Relaxed structures: Nb6W

In Nb6W, every W atom was replaced by V, Mo or Re. Each began in the structure of Nb6W, and the atoms and the lattice relaxed within its symmetry.

Nb6W (R-3), relaxed in PBEsol (VASP):
{"group": "R-3", "cell": {"a": 12.174, "c": 2.807}, "sites": [["Nb", "18f", 0.048, 0.8119, 0.6688], ["W", "3a", 0, 0, 0]]}

Nb6V (R-3), relaxed in PBEsol (VASP):
{"group": "R-3", "cell": {"a": 12.077, "c": 2.805}, "sites": [["Nb", "18f", 0.0472, 0.8128, 0.666], ["V", "3a", 0, 0, 0]]}

Nb6Mo (R-3), relaxed in PBEsol (VASP):
{"group": "R-3", "cell": {"a": 12.091, "c": 2.837}, "sites": [["Mo", "3a", 0, 0, 0], ["Nb", "18f", 0.0482, 0.2359, 0.672]]}

Nb6Re (R-3), relaxed in PBEsol (VASP):
{"group": "R-3", "cell": {"a": 12.017, "c": 2.841}, "sites": [["Nb", "18f", 0.0482, 0.2351, 0.6683], ["Re", "3a", 0, 0, 0]]}
